Relaxed structures: Fm-3m NiSi2(111) on Fd-3m LaNi2(111)

7 cells of NiSi2(111) on 4 of LaNi2(111), with [3-1-2] along [10-1]; the film is strained by +2.4% and +2.4% in the plane and −1.3% along its normal. The learned potential PET-MAD placed the film on the substrate, for up to three pairs of terminations. DFT then relaxed up to 6 Å on each side of the interface, with the rest of the substrate held and the rest of the film rigid, and the same atoms of each slab alone.

The strained slab of Fm-3m NiSi2(111) alone (28 Ni and 56 Si atoms), relaxed in r2SCAN+rVV10:
84
Lattice="10.2909 0 0 -5.1454 8.9122 0 0 0 24" pbc="T T F"
Si 3.284 1.248 6.746
Si 6.96 2.522 6.746
Si 0.344 3.795 6.746
Si 4.019 5.068 6.746
Si -2.596 6.341 6.746
Si 1.079 7.614 6.746
Si 4.754 8.887 6.746
Ni 7.69 0.398 7.441
Ni 1.074 1.672 7.441
Ni 4.749 2.945 7.441
Ni -1.866 4.218 7.441
Ni 1.809 5.491 7.441
Ni 5.484 6.764 7.441
Ni -1.131 8.037 7.441
Si 5.485 0.819 8.106
Si -1.13 2.092 8.106
Si 2.545 3.365 8.106
Si 6.22 4.639 8.106
Si -0.395 5.912 8.106
Si 3.28 7.185 8.106
Si -3.336 8.458 8.106
Si 7.684 0.399 9.715
Si 1.068 1.673 9.715
Si 4.744 2.946 9.715
Si -1.872 4.219 9.715
Si 1.803 5.492 9.715
Si 5.479 6.765 9.715
Si -1.137 8.039 9.715
Ni 5.474 0.819 10.461
Ni -1.141 2.092 10.461
Ni 2.534 3.366 10.461
Ni 6.209 4.639 10.461
Ni -0.406 5.912 10.461
Ni 3.269 7.185 10.461
Ni -3.347 8.458 10.461
Si 3.267 1.242 11.208
Si 6.942 2.515 11.208
Si 0.327 3.788 11.208
Si 4.002 5.061 11.208
Si -2.614 6.334 11.208
Si 1.062 7.608 11.208
Si 4.737 8.881 11.208
Si 5.465 0.826 12.797
Si -1.151 2.099 12.797
Si 2.525 3.372 12.797
Si 6.2 4.645 12.797
Si -0.415 5.918 12.797
Si 3.26 7.191 12.797
Si -3.356 8.465 12.797
Ni 3.258 1.25 13.511
Ni 6.933 2.523 13.511
Ni 0.318 3.796 13.511
Ni 3.993 5.069 13.511
Ni -2.622 6.343 13.511
Ni 1.053 7.616 13.511
Ni 4.728 8.889 13.511
Si 7.67 0.401 14.269
Si 1.054 1.674 14.269
Si 4.729 2.947 14.269
Si -1.886 4.22 14.269
Si 1.789 5.494 14.269
Si 5.465 6.767 14.269
Si -1.151 8.04 14.269
Si 3.254 1.251 15.873
Si 6.929 2.524 15.873
Si 0.314 3.797 15.873
Si 3.989 5.07 15.873
Si -2.627 6.343 15.873
Si 1.049 7.617 15.873
Si 4.724 8.89 15.873
Ni 7.663 0.402 16.549
Ni 1.048 1.675 16.549
Ni 4.723 2.948 16.549
Ni -1.892 4.221 16.549
Ni 1.783 5.495 16.549
Ni 5.458 6.768 16.549
Ni -1.157 8.041 16.549
Si 5.459 0.827 17.283
Si -1.157 2.1 17.283
Si 2.519 3.374 17.283
Si 6.194 4.647 17.283
Si -0.421 5.92 17.283
Si 3.254 7.193 17.283
Si -3.362 8.466 17.283

The interface (24 La, 76 Ni and 56 Si atoms), relaxed in r2SCAN+rVV10:
156
Lattice="10.2909 0 0 -5.1454 8.9122 0 0 0 38.4" pbc="T T F"
La 2.577 1.48 6.862
La 7.722 1.48 6.862
Ni 0.01 2.978 6.939
Ni 5.155 2.978 6.939
La 0.004 5.936 6.862
La 5.15 5.936 6.862
Ni -2.563 7.434 6.939
Ni 2.583 7.434 6.939
Ni 0.005 1.422 8.695
Ni 5.151 1.422 8.695
Ni -1.337 3.738 8.698
Ni 1.344 3.739 8.701
Ni 3.808 3.738 8.698
Ni 6.489 3.739 8.701
Ni -2.567 5.878 8.695
Ni 2.578 5.878 8.695
Ni -3.91 8.194 8.698
Ni -1.229 8.195 8.701
Ni 1.235 8.194 8.698
Ni 3.916 8.195 8.701
La 2.579 1.477 10.154
La 7.725 1.477 10.154
La 0.006 5.933 10.154
La 5.152 5.933 10.154
Ni -2.568 4.452 10.788
Ni 2.577 4.452 10.788
Ni -5.141 8.908 10.788
Ni 0.004 8.908 10.788
La 0.004 2.964 11.239
La 5.15 2.964 11.239
La -2.568 7.42 11.239
La 2.577 7.42 11.239
Ni 1.286 0.743 12.82
Ni 3.859 0.743 12.82
Ni 6.432 0.743 12.82
Ni 9.004 0.743 12.82
Ni 2.573 2.971 12.82
Ni 7.718 2.971 12.82
Ni -1.286 5.199 12.82
Ni 1.286 5.199 12.82
Ni 3.859 5.199 12.82
Ni 6.432 5.199 12.82
Ni 0 7.427 12.82
Ni 5.145 7.427 12.82
La 0.03 3.019 14.364
La 5.15 2.974 14.371
La -2.545 7.385 14.363
La 2.521 7.426 14.364
Ni 2.578 1.487 14.864
Ni 7.716 1.491 14.863
Ni 0.002 5.945 14.922
Ni 5.144 5.939 14.863
La -0.001 0.006 15.448
La -2.501 4.448 15.673
La 2.549 4.525 15.675
La -0.048 8.866 15.672
Ni 7.752 0.03 16.887
Ni -1.259 2.201 16.905
Ni 1.293 2.189 16.889
Ni 3.867 2.19 16.877
Ni 6.464 2.26 16.878
Ni 0.04 4.445 16.938
Ni 5.11 4.469 16.875
Ni -1.309 6.668 16.94
Ni 1.288 6.726 16.936
Ni 3.881 6.728 16.907
Ni 6.395 6.704 16.888
Ni -2.615 8.909 16.91
La 10.263 0.027 18.722
La 5.938 0.702 19.065
La 2.767 3.436 19.067
La 6.732 4.826 19.064
Si -1.36 4.237 20.945
Si 2.149 5.644 20.934
Si -0.823 7.98 20.932
Si 8.143 0.419 21.018
Si 1.411 1.665 21.011
Si 5.14 2.986 20.969
Si 5.853 6.874 21.008
Ni 3.666 1.284 21.736
Ni 7.345 2.562 21.743
Ni 4.403 5.105 21.737
Ni -0.006 0.012 21.846
Ni 0.757 3.839 21.8
Ni -2.225 6.35 21.801
Ni 1.446 7.679 21.8
Si 5.86 0.868 22.415
Si -0.742 2.158 22.423
Si 2.939 3.418 22.414
Si 6.612 4.674 22.419
Si -0.005 5.962 22.408
Si 3.654 7.216 22.417
Si -2.928 8.494 22.422
Si 3.669 1.291 24.001
Si 7.342 2.572 24.006
Si 0.729 3.846 24.044
Si 4.395 5.114 24.002
Si -2.215 6.38 24.044
Si 1.449 7.663 24.044
Si -0.01 0.022 24.083
Ni 5.878 0.884 24.773
Ni -0.748 2.16 24.788
Ni 2.944 3.412 24.771
Ni 6.599 4.691 24.776
Ni -0.004 5.967 24.784
Ni 3.662 7.227 24.782
Ni -2.93 8.515 24.785
Si 8.083 0.449 25.502
Si 1.468 1.725 25.503
Si 5.144 2.995 25.505
Si -1.475 4.275 25.507
Si 2.204 5.535 25.506
Si 5.88 6.817 25.503
Si -0.73 8.092 25.507
Si 5.889 0.864 27.102
Si -0.726 2.137 27.102
Si 2.949 3.41 27.102
Si 6.624 4.683 27.102
Si 0.009 5.956 27.102
Si 3.684 7.23 27.102
Si -2.931 8.503 27.102
Ni 8.094 0.441 27.817
Ni 1.478 1.714 27.817
Ni 5.154 2.987 27.817
Ni -1.462 4.26 27.817
Ni 2.213 5.533 27.817
Ni 5.889 6.806 27.817
Ni -0.727 8.08 27.817
Si 0.009 0.015 28.575
Si 3.684 1.288 28.575
Si 7.359 2.562 28.575
Si 0.744 3.835 28.575
Si 4.419 5.108 28.575
Si -2.197 6.381 28.575
Si 1.479 7.654 28.575
Si 8.092 0.445 30.179
Si 1.477 1.718 30.179
Si 5.152 2.991 30.179
Si -1.463 4.264 30.179
Si 2.212 5.537 30.179
Si 5.887 6.811 30.179
Si -0.728 8.084 30.179
Ni 0.006 0.021 30.855
Ni 3.682 1.294 30.855
Ni 7.357 2.567 30.855
Ni 0.741 3.841 30.855
Ni 4.417 5.114 30.855
Ni -2.199 6.387 30.855
Ni 1.476 7.66 30.855
Si 5.888 0.87 31.589
Si -0.728 2.143 31.589
Si 2.948 3.416 31.589
Si 6.623 4.689 31.589
Si 0.007 5.962 31.589
Si 3.683 7.236 31.589
Si -2.933 8.509 31.589
